Relaxed surfaces of ThBaIr2Fe6Sb24 (R-3)

Miller indices refer to the conventional cell with roughly a = 13.0 Å, c = 15.9 Å. A slab's termination, or an adsorbate's site, needn't be the most stable one. Unless it was free, the lattice is the bulk crystal's, which may come from another functional.

A (10-11) slab (2 Ba, 12 Fe, 4 Ir, 48 Sb and 2 Th atoms), relaxed in r2SCAN with the first 34 atoms held:
68
Lattice="9.1972 0 0 -0.0109 9.1972 0 0 0 32.8016" pbc="T T F"
Sb 3.09 1.433 12.503
Sb 6.11 1.466 12.57
Sb 3.033 7.688 12.564
Sb 6.053 7.721 12.631
Th 9.165 9.175 12.567
Sb 9.106 3.09 14.021
Sb 3.108 4.644 14.016
Sb 6.069 4.579 14.056
Sb 9.17 6.11 14.055
Fe 6.891 2.253 14.848
Fe 2.248 6.893 14.844
Fe 6.887 6.892 14.846
Ir 2.264 2.266 14.858
Sb 7.673 9.168 15.631
Sb 4.64 1.423 15.704
Sb 4.56 7.683 15.667
Sb 1.418 9.108 15.681
Sb 7.714 6.033 17.097
Sb 1.418 3.11 17.234
Sb 7.677 3.073 17.162
Ba 4.566 4.571 17.166
Sb 1.455 6.07 17.17
Sb 4.492 7.719 18.627
Sb 7.714 0.035 18.651
Sb 4.572 1.46 18.665
Sb 1.448 9.172 18.7
Fe 6.884 2.249 19.487
Fe 2.245 2.251 19.485
Fe 2.241 6.89 19.484
Ir 6.869 6.877 19.474
Sb 9.159 3.033 20.276
Sb 6.024 4.499 20.315
Sb 3.063 4.564 20.275
Sb 0.026 6.053 20.31
Sb 7.72 6.104 7.837
Sb 1.431 3.083 7.934
Sb 7.724 3.13 7.949
Ba 4.571 4.62 7.858
Sb 1.408 6.055 7.968
Sb 4.514 7.779 9.419
Sb 7.825 0.045 9.542
Sb 4.586 1.42 9.613
Sb 1.392 9.177 9.626
Fe 2.273 2.253 10.241
Fe 6.884 2.265 10.246
Fe 2.251 6.914 10.262
Ir 6.891 6.894 10.274
Sb 9.179 3.064 11.003
Sb 3.079 4.583 11.036
Sb 6.035 4.523 11.08
Sb 0.038 6.041 11.06
Sb 3.104 1.409 21.653
Sb 6.086 1.447 21.726
Sb 3.042 7.661 21.723
Th 9.169 9.173 21.686
Sb 6.021 7.717 21.792
Sb 3.124 4.605 23.3
Sb 6.03 4.556 23.339
Sb 9.1 3.077 23.352
Sb 9.156 6.082 23.38
Ir 2.297 2.165 23.928
Fe 6.824 2.161 23.934
Fe 2.303 6.938 23.932
Fe 6.818 6.94 23.95
Sb 1.36 9.081 24.748
Sb 7.714 9.15 24.679
Sb 4.632 1.441 24.82
Sb 4.558 7.62 24.758

A (11-20) slab (2 Ba, 12 Fe, 4 Ir, 48 Sb and 2 Th atoms), relaxed in r2SCAN:
68
Lattice="9.1972 0 0 -0.0217 12.9992 0 0 0 28.8006" pbc="T T F"
Sb 4.581 5.741 7.963
Sb 9.181 7.582 8.018
Fe 2.334 6.774 8.236
Fe 6.818 6.795 8.236
Sb 3.069 9.412 8.372
Sb 6.051 9.409 8.397
Sb 7.776 4.621 8.936
Sb 1.424 4.609 9.033
Sb 7.715 1.026 9.927
Sb 4.52 3.438 9.904
Ba 4.498 12.343 9.943
Sb 1.423 1.123 9.987
Sb 9.106 9.579 10.013
Sb 3.147 7.368 10.431
Sb 6.058 7.436 10.459
Fe 2.289 3.307 11.05
Ir 6.902 3.301 11.067
Ir 2.273 9.705 11.142
Fe 6.905 9.674 11.169
Th 9.169 6.524 11.364
Sb 7.631 11.98 12.088
Sb 1.443 12.052 12.102
Sb 0.055 3.26 12.262
Sb 3.067 5.304 12.402
Sb 6.058 5.369 12.442
Sb 4.646 9.781 12.359
Sb 3.135 2.126 13.205
Sb 6.026 2.124 13.287
Sb 1.463 8.661 13.426
Sb 7.671 8.677 13.376
Fe 2.256 0.01 14.334
Fe 6.932 0.012 14.346
Sb 9.19 1.141 14.335
Sb 4.58 11.9 14.3
Sb -0.003 5.359 14.466
Fe 2.255 6.487 14.455
Fe 6.931 6.489 14.467
Sb 4.585 7.599 14.501
Sb 1.494 10.822 15.424
Sb 7.701 10.838 15.375
Sb 3.16 4.376 15.513
Sb 6.051 4.373 15.595
Sb 3.128 1.131 16.358
Sb 6.119 1.196 16.399
Sb 4.519 9.718 16.442
Sb 9.131 3.239 16.539
Sb 7.722 7.447 16.698
Sb 1.534 7.519 16.713
Th -0.004 12.975 17.437
Fe 2.259 9.825 17.632
Ir 2.284 3.198 17.733
Ir 6.892 9.793 17.659
Fe 6.897 3.192 17.751
Sb 3.107 12.063 18.342
Sb 6.017 12.131 18.369
Sb 7.764 5.377 18.814
Sb 0.059 9.92 18.787
Sb 4.666 3.062 18.896
Sb 1.471 5.473 18.873
Ba 4.667 7.156 18.858
Sb 7.763 1.89 19.767
Sb 1.411 1.878 19.865
Sb 3.114 10.09 20.403
Sb 6.096 10.087 20.429
Fe 2.347 12.704 20.565
Fe 6.831 12.725 20.564
Sb 4.605 0.758 20.838
Sb -0.016 11.917 20.782

A (3-1-24) slab (4 Ba, 24 Fe, 8 Ir, 96 Sb and 4 Th atoms), relaxed in r2SCAN with the first 38 atoms held:
136
Lattice="9.1972 0 0 -0.0217 29.0945 0 0 0 28.4814" pbc="T T F"
Fe 2.245 5.777 12.8
Fe 6.884 5.775 12.802
Fe 2.237 20.374 12.772
Fe 6.877 20.372 12.774
Sb 4.492 11.237 13.715
Sb 9.085 25.752 13.697
Sb 3.033 1.48 13.767
Sb 6.053 1.49 13.841
Sb 9.159 6.269 13.798
Sb 1.407 16.029 13.844
Sb 7.667 16.017 13.763
Sb 4.549 20.863 13.802
Th 9.165 2.89 14.241
Sb 1.448 12.591 14.243
Sb 7.703 12.664 14.216
Ba 4.555 17.437 14.241
Sb 7.662 22.284 14.238
Ir 2.242 24.706 14.23
Fe 6.869 24.696 14.216
Sb 3.087 27.227 14.183
Sb 6.047 27.153 14.2
Sb 6.024 7.648 14.299
Sb 3.063 7.722 14.281
Fe 2.241 10.179 14.265
Ir 6.869 10.169 14.252
Sb 1.407 22.211 14.266
Sb 3.079 4.29 14.64
Sb 7.703 18.845 14.638
Sb 6.099 4.301 14.714
Sb 4.561 14.012 14.679
Sb 1.444 18.858 14.718
Sb 9.148 28.606 14.683
Sb 0.026 9.123 14.785
Sb 4.618 23.638 14.767
Fe 2.248 0.005 15.68
Fe 6.887 0.003 15.681
Fe 2.234 14.503 15.707
Fe 6.873 14.501 15.709
Sb 3.006 13.086 7.937
Sb 6.078 13.11 7.943
Sb 4.489 22.915 7.959
Sb 6.019 19.402 8.492
Sb 3.152 19.511 8.517
Sb 1.401 24.262 8.528
Sb 7.753 24.347 8.489
Fe 2.315 21.916 8.579
Ir 6.81 21.92 8.575
Sb 3.021 16.055 8.759
Sb 6.064 15.954 8.912
Sb 0.034 21.105 8.948
Sb 9.164 11.143 9.049
Th 0.123 14.5 8.969
Sb 4.554 25.728 8.977
Fe 2.136 11.81 9.923
Fe 6.994 11.829 9.904
Fe 2.295 26.079 9.967
Fe 6.808 26.068 9.984
Sb 9.078 17.177 10.528
Sb 9.151 26.726 10.739
Sb 4.507 2.436 10.816
Sb 1.42 7.22 10.822
Sb 7.7 7.213 10.802
Sb 4.564 12.101 10.76
Sb 3.052 21.85 10.91
Sb 6.018 21.862 10.983
Ba 4.564 8.624 11.173
Sb 7.79 3.898 11.348
Ir 2.228 16.004 11.301
Fe 6.861 16 11.314
Sb 6.065 18.444 11.269
Sb 3.083 18.513 11.268
Sb 3.078 28.145 11.279
Sb 5.989 28.08 11.3
Sb 1.4 3.817 11.42
Sb 7.619 13.611 11.442
Fe 2.294 1.488 11.457
Ir 6.853 1.479 11.45
Sb 1.48 13.504 11.523
Th 9.156 23.378 11.474
Sb 0.036 0.435 11.719
Sb 7.706 10.07 11.717
Sb 9.161 19.942 11.699
Sb 1.446 10.065 11.8
Sb 4.611 14.927 11.798
Sb 3.097 24.656 11.766
Sb 4.571 5.133 11.925
Sb 6.061 24.677 11.851
Sb 4.557 0.621 16.562
Sb 7.669 24.815 16.636
Sb 9.1 5.378 16.675
Sb 3.026 10.194 16.663
Sb 6.033 10.207 16.741
Sb 4.479 19.897 16.741
Sb 1.387 24.817 16.737
Sb 9.148 15.028 16.808
Sb 7.742 1.951 17.033
Ir 6.873 18.835 17.044
Sb 1.326 1.865 17.109
Fe 6.89 4.304 17.144
Sb 3.105 6.827 17.12
Sb 6.056 6.752 17.14
Th 9.155 11.595 17.059
Fe 2.206 18.839 17.052
Sb 1.405 21.235 17.137
Sb 7.705 21.318 17.093
Ir 2.251 4.328 17.167
Sb 3.055 16.428 17.23
Sb 6.01 16.364 17.241
Ba 4.538 26.259 17.246
Sb 3.105 13.034 17.498
Sb 4.629 3.21 17.649
Sb 6.061 13.042 17.575
Sb 4.542 22.744 17.647
Sb 9.152 8.184 17.668
Sb 0.015 17.945 17.717
Sb 1.396 27.677 17.69
Sb 7.694 27.652 17.663
Fe 2.142 23.204 18.42
Fe 6.941 23.245 18.395
Fe 2.269 8.708 18.619
Fe 6.834 8.704 18.633
Sb 9.134 23.257 19.376
Sb 4.548 9.298 19.496
Sb 9.079 13.87 19.516
Sb 7.71 4.386 19.594
Sb 1.398 4.339 19.708
Sb 7.724 10.646 19.949
Ir 2.279 12.98 19.877
Fe 6.825 12.973 19.882
Sb 1.318 10.567 20.004
Sb 5.964 15.349 20.006
Sb 3.087 15.481 20.035
Ba 4.558 5.704 20.141
Sb 4.615 12.037 20.549
Sb 1.418 7.188 20.555
Sb 7.703 7.202 20.559

A (31-42) slab (4 Ba, 24 Fe, 8 Ir, 96 Sb and 4 Th atoms), relaxed in r2SCAN with the first 38 atoms held:
136
Lattice="9.1972 0 0 -0.0435 29.0739 0 0 0 28.4857" pbc="T T F"
Fe 2.252 11.644 12.796
Ir 6.879 11.628 12.79
Ir 2.242 26.143 12.779
Fe 6.869 26.127 12.774
Sb 7.736 1.351 13.712
Sb 4.583 6.234 13.736
Sb 3.079 15.883 13.719
Sb 9.159 20.81 13.712
Sb 1.476 1.409 13.769
Sb 0.037 11.111 13.844
Sb 6.099 15.936 13.772
Sb 4.618 25.612 13.849
Sb 3.098 19.407 14.138
Sb 1.47 4.836 14.24
Sb 7.725 4.877 14.174
Th 9.165 14.523 14.24
Sb 6.058 19.359 14.197
Fe 2.237 21.804 14.212
Fe 6.877 21.803 14.215
Sb 7.662 24.211 14.239
Ba 4.544 29.06 14.24
Fe 2.256 7.243 14.264
Fe 6.895 7.243 14.267
Sb 6.034 9.639 14.341
Sb 3.074 9.687 14.282
Sb 1.407 24.169 14.305
Sb 4.514 3.435 14.63
Sb 9.095 17.935 14.635
Sb 3.033 13.111 14.707
Sb 4.549 22.813 14.743
Sb 7.656 27.637 14.71
Sb 9.17 8.236 14.768
Sb 6.053 13.164 14.76
Sb 1.396 27.695 14.767
Fe 2.263 2.919 15.705
Ir 6.89 2.903 15.7
Ir 2.253 17.418 15.689
Fe 6.88 17.402 15.684
Sb 3.081 4.299 7.836
Sb 6.113 4.331 7.937
Sb 4.554 23.675 7.99
Sb 7.741 22.309 8.42
Sb 1.399 22.265 8.519
Sb 3.106 27.004 8.515
Sb 5.987 27.02 8.532
Fe 2.3 24.604 8.551
Fe 6.802 24.625 8.558
Sb 6.142 1.408 8.885
Sb 3.043 1.465 8.874
Sb 4.491 20.826 8.906
Sb 9.153 25.337 8.893
Th 9.121 2.942 8.953
Sb 9.088 6.391 9.019
Ir 2.167 5.624 9.901
Fe 7.006 5.587 9.92
Fe 2.298 20.452 9.975
Ir 6.825 20.456 9.981
Sb 9.195 0.325 10.62
Sb 7.722 10.141 10.722
Sb 4.634 5.312 10.829
Sb 1.424 10.197 10.819
Sb 0.022 19.752 10.78
Sb 3.099 24.605 10.849
Sb 4.561 15.046 10.868
Sb 6.056 24.684 10.891
Ba 4.557 8.811 11.131
Sb 3.078 28.123 11.214
Fe 2.279 1.428 11.303
Fe 6.9 1.425 11.305
Sb 7.776 13.646 11.311
Sb 6.001 18.332 11.327
Sb 3.087 18.37 11.279
Sb 6.056 28.074 11.281
Sb 1.387 13.606 11.412
Fe 2.277 15.933 11.437
Sb 1.486 3.774 11.515
Sb 7.609 3.816 11.481
Fe 6.838 15.937 11.459
Th 9.13 23.107 11.46
Sb 9.088 26.582 11.632
Sb 9.159 16.926 11.699
Sb 4.583 2.452 11.768
Sb 7.687 7.348 11.793
Sb 1.437 7.381 11.841
Sb 4.491 12.32 11.848
Sb 3.04 21.839 11.838
Sb 6.006 21.902 11.897
Sb 3.095 7.165 16.621
Sb 7.725 21.631 16.59
Sb 1.451 21.698 16.644
Sb 6.101 7.216 16.672
Sb 9.166 12.103 16.715
Sb 4.63 16.797 16.7
Sb 4.543 26.651 16.767
Sb 0.039 2.369 16.861
Sb 7.746 15.459 17.038
Th 0.008 5.828 17.055
Sb 3.109 10.706 17.082
Sb 6.065 10.661 17.139
Sb 1.425 25.249 17.149
Sb 7.722 25.293 17.068
Fe 6.885 27.65 17.057
Fe 2.198 27.656 17.076
Sb 3.089 0.977 17.226
Fe 2.253 13.096 17.164
Fe 6.881 13.106 17.171
Sb 1.329 15.43 17.154
Sb 6.044 0.926 17.293
Ba 4.582 20.246 17.298
Sb 4.56 14.109 17.523
Sb 3.079 4.356 17.579
Sb 6.033 4.428 17.629
Sb 9.106 9.256 17.6
Sb 4.509 23.78 17.587
Sb 7.716 18.824 17.682
Sb 9.132 28.475 17.669
Sb 1.4 18.903 17.765
Fe 2.171 23.266 18.388
Ir 6.962 23.253 18.386
Ir 2.274 8.712 18.618
Fe 6.863 8.696 18.628
Sb 9.171 3.62 19.545
Sb 0.045 23.168 19.462
Sb 4.643 8.056 19.562
Sb 1.435 13.034 19.624
Sb 7.72 13.035 19.615
Fe 2.293 4.416 19.886
Fe 6.864 4.435 19.905
Sb 7.754 6.758 19.949
Sb 3.132 2.05 19.997
Sb 6.019 2.067 20.013
Sb 1.352 6.712 20.047
Ba 4.573 11.642 20.148
Sb 4.572 5.312 20.509
Sb 7.731 10.215 20.547
Sb 1.422 10.242 20.657

A (10-11) slab (4 Ba, 24 Fe, 8 Ir, 96 Sb and 4 Th atoms), relaxed in r2SCAN:
136
Lattice="9.1972 0 0 -0.0217 18.3945 0 0 0 34.3313" pbc="T T F"
Sb 7.724 6.057 7.827
Sb 1.432 3.079 7.936
Sb 7.711 3.085 7.927
Ba 4.573 4.605 7.882
Sb 1.419 6.057 7.946
Sb 4.559 10.759 9.539
Sb 4.491 16.836 9.484
Sb 7.797 0.007 9.564
Sb 4.579 1.397 9.616
Sb 4.492 7.831 9.58
Sb 7.78 9.281 9.58
Sb 1.385 9.212 9.664
Sb 1.385 18.346 9.658
Fe 2.291 2.241 10.232
Fe 6.859 2.242 10.237
Fe 2.277 6.922 10.233
Ir 6.863 6.894 10.225
Fe 2.289 11.4 10.394
Fe 6.823 11.394 10.416
Fe 2.291 16.163 10.41
Ir 6.825 16.153 10.409
Sb 9.157 12.265 10.905
Sb 0.022 15.244 10.942
Sb 9.175 3.052 10.966
Sb 3.076 4.575 11.035
Sb 0.033 6.062 11.027
Sb 5.996 13.718 11.002
Sb 3.087 13.776 10.969
Sb 6.031 4.514 11.071
Sb 3.089 1.434 12.511
Sb 3.095 10.629 12.548
Sb 6.108 1.478 12.572
Sb 3.034 7.696 12.57
Sb 6.062 7.721 12.626
Sb 6.067 10.667 12.62
Sb 3.031 16.893 12.611
Th 9.136 9.243 12.674
Sb 6.009 16.919 12.679
Th 9.124 18.346 12.663
Sb 9.108 3.097 13.983
Sb 3.112 4.644 14.002
Sb 6.069 4.581 14.041
Sb 9.173 6.105 14.02
Sb 9.091 12.304 13.964
Sb 3.093 13.838 13.964
Sb 6.049 13.775 13.997
Sb 9.16 15.296 13.993
Fe 6.895 2.26 14.84
Fe 2.247 6.885 14.839
Fe 6.893 6.887 14.836
Ir 2.259 2.276 14.859
Ir 2.236 11.469 14.872
Fe 6.889 11.451 14.861
Fe 2.226 16.087 14.857
Fe 6.885 16.086 14.852
Sb 4.64 1.429 15.697
Sb 4.562 7.678 15.655
Sb 1.425 9.107 15.696
Sb 7.662 9.169 15.657
Sb 4.625 10.628 15.719
Sb 4.547 16.872 15.682
Sb 1.414 18.306 15.695
Sb 7.653 18.363 15.654
Sb 7.724 6.028 17.09
Ba 4.554 13.767 17.139
Sb 7.71 15.226 17.091
Sb 1.411 3.114 17.24
Sb 7.684 3.076 17.16
Ba 4.567 4.573 17.193
Sb 1.451 6.069 17.171
Sb 1.398 12.312 17.242
Sb 7.67 12.272 17.161
Sb 1.437 15.264 17.172
Sb 7.707 0.035 18.636
Sb 4.574 1.468 18.65
Sb 4.496 7.712 18.613
Sb 7.696 9.233 18.636
Sb 4.482 16.911 18.634
Sb 1.46 9.171 18.674
Sb 4.559 10.662 18.676
Sb 1.446 18.371 18.677
Fe 2.236 2.254 19.479
Fe 6.895 2.253 19.474
Fe 2.232 6.889 19.47
Ir 6.885 6.871 19.46
Fe 2.228 11.454 19.495
Fe 6.874 11.455 19.492
Fe 2.226 16.08 19.491
Ir 6.862 16.064 19.473
Sb 9.158 3.044 20.338
Sb 3.072 4.565 20.334
Sb 9.145 12.235 20.311
Sb 6.01 13.696 20.329
Sb 3.053 13.759 20.29
Sb 0.013 15.243 20.348
Sb 6.028 4.502 20.367
Sb 0.03 6.036 20.368
Sb 3.113 1.421 21.653
Sb 6.09 1.447 21.721
Sb 3.054 7.673 21.711
Th 9.182 9.097 21.658
Sb 3.059 10.619 21.705
Th 9.173 18.389 21.669
Sb 6.027 7.711 21.783
Sb 6.087 10.644 21.761
Sb 3.013 16.862 21.759
Sb 6.032 16.906 21.82
Sb 3.125 4.622 23.329
Sb 9.088 12.278 23.304
Sb 3.09 13.826 23.26
Sb 6.045 13.765 23.296
Sb 9.1 3.096 23.389
Sb 6.035 4.564 23.362
Sb 9.161 6.075 23.427
Sb 9.144 15.288 23.365
Ir 2.297 2.188 23.923
Fe 6.83 2.177 23.922
Fe 2.298 6.946 23.915
Fe 6.832 6.94 23.937
Ir 2.258 11.446 24.107
Fe 6.844 11.418 24.098
Fe 2.263 16.098 24.094
Fe 6.83 16.099 24.099
Sb 7.737 9.128 24.667
Sb 4.542 16.943 24.715
Sb 7.714 18.389 24.674
Sb 4.631 1.504 24.847
Sb 4.562 7.581 24.792
Sb 1.341 9.059 24.752
Sb 4.629 10.51 24.751
Sb 1.324 18.333 24.767
Sb 7.702 12.283 26.385
Ba 4.548 13.735 26.449
Sb 1.41 15.255 26.404
Sb 7.689 15.261 26.395
Sb 1.397 12.283 26.504
